Relaxed structures: amorphous Zr53Ca34P13

A learned potential made each cell by melting and quenching, and DFT then relaxed it at 0 K.

A cell of the glass, with its volume free (Ca33P12Zr51), relaxed in r2SCAN:
96
Lattice="13.8547 0 0 0 13.8547 0 0 0 13.8547" pbc="T T T"
Zr 2.351 12.836 0.334
Ca 9.503 3.868 0.448
Ca 12.607 7.49 0.419
Ca 2.722 7.421 0.645
Zr 11.333 10.948 0.767
Zr 11.041 0.218 1.118
Zr 0.515 1.179 1.355
Ca 2.803 3.805 1.612
Zr 8.942 9.432 1.592
Zr 8.286 12.497 1.662
Zr 3.261 10.519 1.753
Ca 12.692 3.799 1.861
Zr 13.411 12.347 1.98
P 3.153 1.063 2.511
Zr 4.986 12.969 2.535
Zr 6.283 10.369 2.588
Ca 6.215 2.219 2.736
Ca 6.739 7.001 2.979
Ca 13.825 9.437 3.265
Zr 1.906 12.751 3.526
Ca 9.62 1.818 3.631
Ca 10.679 6.962 3.567
Ca 0.919 6.015 3.786
Zr 10.615 12.236 3.809
Zr 12.787 0.727 4.267
Ca 3.577 8.379 4.338
Zr 1.483 2.162 4.427
Zr 8.775 9.665 4.436
Zr 7.329 12.721 4.587
P 13.269 11.969 4.675
Zr 4.229 0.658 5.247
Ca 4.27 4.337 5.167
Zr 4.093 11.627 5.282
Ca 12.523 3.999 5.509
Ca 8.237 4.836 5.615
P 9.83 0.067 5.849
Zr 6.349 9.999 5.776
Zr 11.455 10.009 5.768
Zr 1.399 13.438 6.209
Zr 7.499 1.379 6.447
Ca 0.97 10.133 6.583
P 13.794 1.743 6.711
Zr 9.064 11.477 6.743
Zr 12.097 12.909 6.877
Ca 12.409 7.287 6.962
Ca 5.411 7.007 7.192
Zr 2.578 2.315 7.287
Ca 1.905 6.3 7.394
Zr 8.953 8.375 7.364
Zr 11.139 1.861 7.526
Zr 6.218 12.642 7.517
P 5.108 1.257 7.758
Zr 6.251 3.708 8.079
P 7.72 6.048 8.238
P 3.76 4.46 8.334
P 7.128 10.146 8.278
Zr 3.349 13.196 8.257
Ca 10.263 4.939 8.381
P 0.248 12.199 8.404
P 8.716 2.511 8.48
Zr 12.038 10.514 8.729
Zr 9.422 13.7 8.711
Ca 3.954 9.952 8.767
Ca 13.729 3.645 9.164
Zr 1.008 0.674 9.307
Zr 6.884 1.162 9.747
Zr 10.715 8.04 9.82
Zr 9.247 10.661 9.866
Zr 12.165 13.526 9.973
Zr 3.922 2.234 10.232
Ca 7.138 8.044 10.255
Ca 0.369 8.067 10.633
Zr 10.065 2.016 10.706
Ca 6.428 11.785 10.716
Ca 7.833 4.503 10.801
Ca 3.835 5.946 10.768
Zr 0.903 11.477 10.782
Zr 3.343 13.124 11.285
Ca 11.562 5.143 11.561
P 5.516 0.494 11.827
Zr 11.719 10.187 11.807
Zr 10.212 13.021 12.033
Zr 1.456 1.498 12.263
Zr 3.257 10.304 12.418
Zr 12.232 1.78 12.525
P 3.407 3.563 12.495
Ca 0.878 4.697 12.74
Zr 13.316 12.989 12.928
Ca 9.333 7.428 12.996
Zr 8.729 10.727 12.972
Ca 7.776 1.044 13.309
Ca 5.999 8.717 13.569
Ca 5.747 4.737 13.693
Zr 0.607 10.211 13.694
Zr 5.353 12.188 13.693
Zr 4.182 1.383 13.802

A cell of the glass, with its volume free (Ca34P14Zr54), relaxed in r2SCAN:
102
Lattice="14.1708 0 0 0 14.1708 0 0 0 14.1708" pbc="T T T"
Zr 11.807 9.944 0.18
Ca 10.159 7.061 0.428
Ca 4.365 2.416 0.716
Ca 5.738 7.435 0.721
Ca 7.658 4.303 0.83
Ca 10.746 2.354 0.88
Zr 0.086 11.417 1
Zr 10.469 13.019 1.03
Ca 8.261 10.498 1.357
Zr 7.723 0.429 1.583
Ca 13.734 0.731 1.939
Ca 12.982 5.22 2.097
Zr 2.708 13.421 2.259
P 5.144 0.298 2.414
Ca 2.444 6.693 2.445
Zr 2.548 10.437 2.542
Zr 13.974 9.036 2.604
Zr 11.464 10.763 2.963
P 8.219 2.621 3.122
Zr 9.742 4.758 3.508
Zr 5.552 12.139 3.524
P 11.822 13.38 3.456
Ca 8.268 7.566 3.638
Zr 11.576 7.797 3.593
Zr 8.967 12.62 3.678
Zr 10.232 1.221 4.075
Ca 6.083 4.542 4.08
P 7.49 10.449 4.138
Zr 14.152 12.059 4.145
P 1.413 0.286 4.23
Ca 1.513 3.195 4.249
Zr 6.936 0.56 4.47
Ca 5.082 8.899 4.472
Zr 3.991 0.888 4.915
Zr 1.634 9.299 5.046
Zr 2.839 12.243 5.061
Zr 13.058 0.935 5.245
Zr 9.837 9.898 5.318
Zr 11.468 3.872 5.424
Ca 14.044 6.328 5.599
Zr 12.895 9.574 5.937
Zr 11.135 12.554 5.853
P 5.85 2.481 6.003
Zr 8.464 2.788 5.955
P 9.013 5.321 5.96
P 5.211 13.017 6.032
P 8.909 14.072 6.085
Ca 3.644 6.282 6.35
Zr 10.762 7.326 6.357
Zr 7.459 11.731 6.454
Zr 1.321 0.559 6.836
Zr 10.796 1.482 7.236
Zr 4.093 10.547 7.238
Zr 0.916 11.748 7.243
Ca 7.656 7.614 7.259
Zr 6.67 0.513 7.693
Ca 3.663 2.747 7.759
Zr 1.632 8.651 7.863
Ca 13.725 3.19 7.952
P 6.423 9.928 8.107
Zr 3.53 13.462 8.078
Zr 12.723 13.65 8.072
Zr 11.056 10.298 8.153
Ca 6.682 4.208 8.258
Ca 10.319 4.876 8.569
Zr 12.827 7.531 8.572
Zr 9.449 13.016 8.564
P 10.151 7.888 9.022
Zr 13.802 10.367 9.375
Ca 1.834 5.472 9.534
Zr 8.52 10.173 9.609
Zr 5.498 11.873 9.667
P 10.929 0.681 9.757
Ca 4.791 8.108 9.753
Zr 8.421 1.675 9.935
Zr 2.567 10.752 9.938
Zr 0.837 13.364 9.88
Zr 5.427 0.833 10.521
Zr 11.816 12.379 10.558
P 3.39 13.218 10.81
Ca 2.497 2.019 10.935
Zr 0.598 8.214 10.882
Zr 7.671 13.132 10.962
Zr 11.636 8.868 11.125
Ca 8.444 7.136 11.249
Ca 13.008 1.734 11.285
Ca 5.703 4.219 11.68
Ca 9.713 3.808 12.04
Ca 12.909 5.691 11.957
Zr 13.899 10.803 12.213
Zr 10.102 0.198 12.292
Ca 6.712 10.095 12.377
Zr 9.927 11.168 12.431
Zr 7.429 1.319 12.845
Ca 2.817 6.332 12.87
Ca 1.675 13.655 13.153
Ca 3.055 10.074 13.347
Zr 12.503 13.066 13.319
P 8.205 12.886 13.63
Ca 5.187 13.178 13.681
Zr 0.181 8.41 13.881
Ca 0.944 3.388 14

A cell of the glass, with its volume free (Ca33P12Zr51), relaxed in r2SCAN:
96
Lattice="13.8494 0 0 0 13.8494 0 0 0 13.8494" pbc="T T T"
Ca 0.892 13.682 0.322
Ca 8.106 13.533 0.443
Ca 10.25 5.869 0.457
Zr 3.103 6.768 0.489
Ca 5.686 10.1 0.918
P 1.448 4.695 1.248
Zr 6.005 6.924 1.166
Zr 0.495 7.22 1.205
Zr 4.139 1.121 1.348
Zr 4.25 4.219 1.388
Ca 8.978 9.106 1.619
Zr 9.437 2.836 1.77
Zr 6.649 2.202 2.084
Zr 12.207 1.377 2.299
Zr 2.938 9.185 2.31
Ca 11.095 11.916 2.296
Zr 1.635 2.328 2.503
Zr 12.074 7.889 2.496
Zr 0.122 10.396 2.502
Zr 3.064 12.197 2.478
Zr 12.911 4.639 2.564
Zr 7.387 4.932 3.029
Ca 6.188 13.027 3.298
Zr 9.505 0.601 3.765
Zr 4.305 6.759 3.825
P 3.464 0.587 3.89
Zr 1.831 5.014 3.875
Zr 9.987 6.468 3.872
Zr 7.031 7.812 4.026
Zr 0.696 13.441 4.045
Zr 4.562 3.226 4.083
Zr 10.774 3.41 4.222
Zr 0.941 8.07 4.249
P 2.032 10.651 4.328
Ca 5.006 10.19 4.837
Zr 7.876 2.596 4.861
Zr 13.414 2.505 4.959
Zr 11.821 13.494 5.1
Ca 11.022 9.365 5.193
Zr 12.735 5.938 5.327
Zr 2.411 2.176 5.656
Zr 6.319 5.176 5.844
Zr 13.827 10.91 5.842
Zr 2.903 12.642 5.823
P 5.336 7.612 6.228
Ca 5.67 0.547 6.341
Ca 8.761 12.109 6.258
P 0.894 4.374 6.356
Zr 9.622 4.752 6.447
Zr 8.358 7.506 6.432
P 13.519 8.278 6.63
Zr 3.285 5.551 6.691
Zr 10.165 1.754 6.76
Ca 2.692 9.058 7.009
P 11.614 11.622 7.075
Zr 0.299 0.078 7.161
Zr 11.289 6.906 7.666
P 3.072 0.742 7.767
Zr 4.662 3.28 7.779
Zr 12.376 3.947 7.783
Zr 7.543 3.358 7.91
P 1.484 11.577 7.909
Ca 6.541 9.576 8.134
Zr 0.628 6.291 8.188
Zr 1.597 2.904 8.441
Zr 5.595 6.289 8.676
Ca 10.027 9.651 8.922
Ca 4.151 12.029 8.93
P 2.973 7.149 8.991
Zr 8.656 6.15 9.077
Ca 13.495 9.804 9.116
Ca 10.923 13.321 9.145
Zr 9.869 3.328 9.42
Ca 7.544 0.516 9.777
Zr 3.31 4.791 9.994
P 0.412 4.51 10.182
Ca 4.114 1.436 10.366
Ca 12.907 1.996 10.396
Ca 1.128 12.946 10.433
Zr 6.712 3.958 10.582
Ca 11.73 5.946 10.757
Ca 4.38 8.586 11.223
P 9.098 4.984 11.499
Ca 1.176 6.912 11.55
Ca 7.991 11.163 11.571
Ca 7.799 7.493 11.981
Ca 9.499 2.271 12.373
Zr 4.964 5.409 12.491
Ca 11.536 13.025 12.698
Ca 2.293 3.14 12.755
Ca 4.6 12.728 12.784
Zr 5.846 2.327 13.026
Ca 11.914 9.287 13.025
Ca 1.71 10.231 13.283
Ca 12.909 3.581 13.471
Zr 7.413 4.511 13.727

A cell of the glass, with its volume free (Ca35P14Zr54), relaxed in r2SCAN:
103
Lattice="14.2228 0 0 0 14.2228 0 0 0 14.2228" pbc="T T T"
Zr 0.869 3.324 0.002
Zr 3.179 11.664 0.039
P 1.739 9.414 0.281
Ca 6.532 6.557 0.439
Zr 14.151 11.333 0.39
Zr 3.082 1.148 0.624
Zr 13.128 1.185 0.557
Ca 10.966 4.047 0.804
Ca 9.428 0.845 1.201
P 12.89 7.256 1.351
Zr 8.8 8.955 1.389
P 9.024 6.265 1.793
Zr 11.854 9.685 1.803
Zr 3.776 8.646 1.852
P 3.846 13.299 1.929
Zr 1.076 13.494 1.899
P 6.329 8.897 2.245
P 2.284 6.52 2.307
Zr 5.4 11.33 2.375
Ca 3.705 4.02 2.525
Zr 0.583 8.61 2.518
Ca 11.819 13.018 2.702
Ca 6.132 0.686 2.757
Zr 0.97 1.855 2.835
Ca 14.207 5.087 2.779
Ca 7.977 3.989 3.115
P 13.918 11.092 3.072
Ca 8.451 11.785 3.051
Zr 2.414 11.182 3.19
Ca 11.129 6.821 3.619
P 10.018 9.476 3.73
Ca 11.922 2.401 3.915
Zr 3.119 0.002 4.197
Ca 7.77 7.468 4.236
Ca 2.803 6.598 4.982
Ca 4.848 9.6 5.136
Ca 0.178 13.179 5.061
Ca 12.325 10.112 5.277
Ca 9.129 0.2 5.739
P 2.807 12.004 5.777
Ca 5.294 2.314 6.033
Ca 1.519 2.878 5.966
Ca 5.7 12.862 6.028
Ca 9.023 10.297 6.308
Ca 9.396 3.852 6.538
Ca 1.38 9.442 6.48
Ca 12.963 5.575 6.807
Ca 12.592 0.988 7.123
Ca 5.814 5.962 7.097
P 3.856 8.198 7.441
Zr 2.741 14.112 7.398
Zr 0.129 12.241 8.311
Zr 11.465 12.178 8.316
Zr 3.371 11.377 8.418
Ca 9.545 6.943 8.488
Zr 12.709 9.111 8.528
Ca 2.095 5.973 8.558
Ca 6.39 9.51 8.589
Zr 8.144 12.609 8.804
P 0.692 0.657 8.853
Zr 9.889 0.639 9.189
Zr 14.096 3.138 9.213
Ca 3.571 2.744 9.294
P 0.956 9.937 9.336
Zr 11.123 3.041 9.416
Zr 5.165 13.781 9.424
Ca 7.266 2.708 9.568
Zr 10.045 10.161 9.614
Zr 3.309 8.779 9.943
Zr 12.386 5.504 10.27
Zr 2.164 13.182 10.366
Zr 12.858 0.123 10.461
Ca 5.739 6.307 10.871
Zr 0.394 7.784 10.873
Zr 12.998 11.024 10.961
Zr 11.433 8.15 11.161
Zr 7.528 11.23 11.278
Zr 10.18 12.735 11.253
P 2.81 6.573 11.407
P 5.766 9.181 11.367
Zr 1.408 1.723 11.463
Zr 0.906 4.659 11.523
Zr 4.532 11.542 11.49
Zr 7.449 14.193 11.618
Ca 9.385 4.951 11.797
Zr 1.554 10.518 11.93
Zr 8.339 8.498 11.981
Zr 12.831 2.758 12.083
Zr 4.17 0.464 12.164
Zr 10.219 1.42 12.214
Ca 3.826 4.158 12.888
Zr 3.727 8.621 12.942
Zr 0.946 13.633 12.984
Zr 10.6 10.226 13.246
Zr 13.138 5.776 13.277
Zr 13.471 8.82 13.5
Zr 11.873 13.123 13.493
Ca 6.811 2.572 13.679
Zr 8.608 12.26 13.93
Zr 1.624 6.678 13.975
Zr 6.3 10.025 13.96
Zr 10.643 7.336 14.134
Zr 5.822 13.145 14.092

A cell of the glass, with its volume free (Ca33P12Zr52), relaxed in r2SCAN:
97
Lattice="13.8636 0 0 0 13.8636 0 0 0 13.8636" pbc="T T T"
Zr 1.702 13.073 0.24
P 4.29 0.017 0.496
Zr 3.391 2.468 0.452
Ca 1.69 8.917 0.601
Zr 4.557 7.273 0.915
Zr 7.509 6.526 1.186
Ca 1.661 5.406 1.308
P 7.184 3.718 1.377
Zr 6.652 9.541 1.386
Zr 4.005 11.301 1.442
Ca 11.027 5.922 1.452
Ca 9.605 1.988 1.59
Ca 0.231 2.317 1.795
Ca 6.565 13.239 2.241
Zr 4.994 4.579 2.432
Ca 12.296 9.102 2.728
Zr 3.01 0.251 2.822
Ca 9.862 11.826 2.881
P 2.827 3.021 3.049
Zr 1.684 11.27 3.09
Zr 9.021 8.507 3.173
P 3.53 6.68 3.403
Zr 6.198 7.218 3.625
Ca 13.186 13.119 3.608
Zr 3.912 9.325 3.788
Ca 8.549 4.726 3.855
Ca 12.827 4.965 4.166
Zr 6.85 10.144 4.543
Zr 4.391 12.077 4.531
Ca 5.343 2.147 4.562
Ca 1.092 7.807 4.62
Ca 11.047 1.938 4.966
P 1.923 13.17 5.122
Zr 2.861 4.827 5.307
Ca 1.047 2.073 5.379
Zr 9.69 9.928 5.652
Ca 7.514 13.022 5.762
Zr 12.831 10.357 5.866
Zr 11.344 7.544 5.957
Zr 4.344 7.486 6.141
Zr 7.591 7.745 6.216
Zr 2.102 10.782 6.302
Ca 6.25 4.818 6.65
Ca 10.95 12.882 6.91
Ca 4.046 0.295 7.117
P 3.967 3.193 7.081
P 1.983 6.706 7.089
Ca 10.192 4.768 7.182
Zr 0.025 5.013 7.174
Zr 5.081 10.254 7.187
Ca 8.216 1.87 7.651
Zr 0.74 13.492 7.656
Zr 13.666 8.06 7.878
Zr 7.857 10.269 7.889
Zr 11.147 9.831 8.178
Zr 1.827 2.946 8.523
Zr 9.415 7.626 8.555
Zr 3.663 5.495 8.668
Zr 2.928 8.735 8.657
Zr 0.133 10.904 8.683
Ca 12.358 2.171 8.751
Zr 6.151 7.699 9.077
Zr 3.047 11.799 9.169
P 2.434 0.541 9.483
Zr 11.993 6.266 9.715
Ca 6.87 13.044 9.848
Ca 4.934 2.605 9.971
Zr 0.963 5.809 10.027
Ca 7.832 4.736 10.103
Ca 11.241 12.485 10.291
Zr 8.741 9.707 10.607
Zr 5.493 10.12 10.56
P 5.234 5.637 10.766
Zr 0.7 8.885 10.874
Zr 0.769 12.805 10.982
Zr 11.522 9.079 11.076
Ca 9.439 1.788 11.199
Zr 3.722 7.68 11.428
Zr 9.769 6.773 11.604
Ca 1.09 2.045 11.743
Zr 3.652 13.76 11.717
Zr 2.942 4.643 11.884
Zr 2.758 10.865 12.059
Zr 6.74 7.583 12.307
Ca 12.145 3.98 12.358
P 1.494 6.809 12.519
Zr 12.761 7.094 12.728
P 7.496 10.063 12.817
Zr 5.722 11.986 12.984
Ca 6.528 1.581 13.218
Zr 5.668 4.779 13.223
P 4.629 9.43 13.255
Ca 9.104 12.266 13.255
Zr 8.787 4.472 13.379
Ca 12.158 0.35 13.496
Ca 12.875 10.815 13.501
Zr 9.581 8.755 13.743

A cell of the glass, with its volume free (Ca35P14Zr54), relaxed in r2SCAN:
103
Lattice="14.1345 0 0 0 14.1345 0 0 0 14.1345" pbc="T T T"
Zr 0.664 10.923 0.168
P 12.902 12.755 0.257
Zr 5.942 13.5 0.375
Zr 9.009 1.648 0.531
Ca 14.012 2.828 0.647
Zr 11.037 10.903 0.642
Ca 8.392 7.752 0.85
Ca 1.96 6.467 1.022
Zr 8.902 12.932 1.088
Zr 1.098 13.858 1.105
Ca 7.256 4.292 1.344
P 2.734 9.364 1.282
Zr 3.563 2.461 1.452
P 8.335 10.395 1.903
Zr 5.191 10.434 2.03
Zr 11.635 0.076 2.177
Zr 6.356 1.343 2.487
Zr 3.842 13.749 2.704
Zr 0.398 9.055 2.812
Zr 13.294 11.833 2.801
Ca 10.94 8.279 3.044
Zr 2.242 11.412 3.011
Ca 13.332 5.721 3.15
Ca 4.701 5.488 3.204
Zr 6.935 12.36 3.279
Ca 10.596 3.252 3.413
Zr 1.692 3.573 3.524
Zr 9.023 0.429 3.673
P 1.976 6.319 3.827
Zr 7.03 9.059 3.773
Zr 3.322 8.642 3.926
Zr 0.774 0.204 3.961
Ca 9.975 11.447 4.026
Zr 3.877 2.195 4.487
Ca 8.304 6.188 4.483
Zr 4.91 11.013 5.171
Ca 7.31 2.988 5.314
Zr 11.984 13.736 5.3
Zr 5.73 14 5.254
P 9.172 8.702 5.401
Zr 0.484 11.431 5.466
Ca 13.33 2.669 5.646
Zr 2.969 13.424 5.906
Ca 0.56 7.566 6.087
Ca 11.723 9.682 6.239
Ca 3.082 5.03 6.334
Ca 11.207 5.959 6.438
Ca 5.383 7.71 6.609
P 0.193 13.923 6.565
Ca 7.794 10.957 6.716
P 10.407 12.266 6.876
Zr 1.94 1.968 7.121
Zr 2.787 10.007 7.056
Ca 8.452 0.143 7.329
Zr 4.769 1.843 7.297
P 0.11 10.064 7.701
Zr 12.728 12.297 8.042
P 5.259 10.116 8.08
Zr 5.034 12.747 8.149
Ca 10.752 2.548 8.166
Ca 8.778 8.009 8.272
Zr 1.591 12.375 8.371
Ca 7.053 4.577 8.497
Ca 0.06 4.368 8.751
Zr 14.105 0.917 9.15
Zr 3.656 3.502 9.461
Ca 2.329 7.155 9.529
Ca 12.578 8.211 9.485
Zr 3.131 0.492 9.647
Ca 9.82 11.568 9.663
P 7.167 13.114 9.67
Zr 6.374 1.47 9.83
Zr 3.545 10.573 10.124
Zr 6.772 10.706 10.168
Ca 10.693 5.411 10.337
Zr 0.587 10.166 10.288
P 13.774 12.708 10.328
Zr 11.506 0.067 10.392
Ca 5.592 7.754 10.46
P 4.325 1.876 11.463
Zr 9.255 2.279 11.549
Zr 12.397 2.583 11.451
Zr 1.587 2.502 11.575
Zr 5.129 13.098 11.569
Zr 1.845 12.469 11.683
Ca 9.569 8.881 11.864
Ca 7.577 5.176 12.076
Ca 0.244 5.628 12.053
P 5.099 10.261 12.126
Zr 12.395 11.448 12.087
Zr 8.073 13.763 12.094
Zr 13.928 0.215 12.406
Zr 2.272 9.017 12.628
Ca 3.974 4.604 12.66
P 9.752 11.797 12.715
Zr 6.363 1.95 13.092
Zr 10.977 0.093 13.183
Zr 3.239 0.504 13.394
Zr 7.138 10.925 13.554
Ca 12.818 8.262 13.712
Ca 10.835 4.705 13.982
Zr 3.681 11.54 13.993
Ca 5.071 7.926 14.063
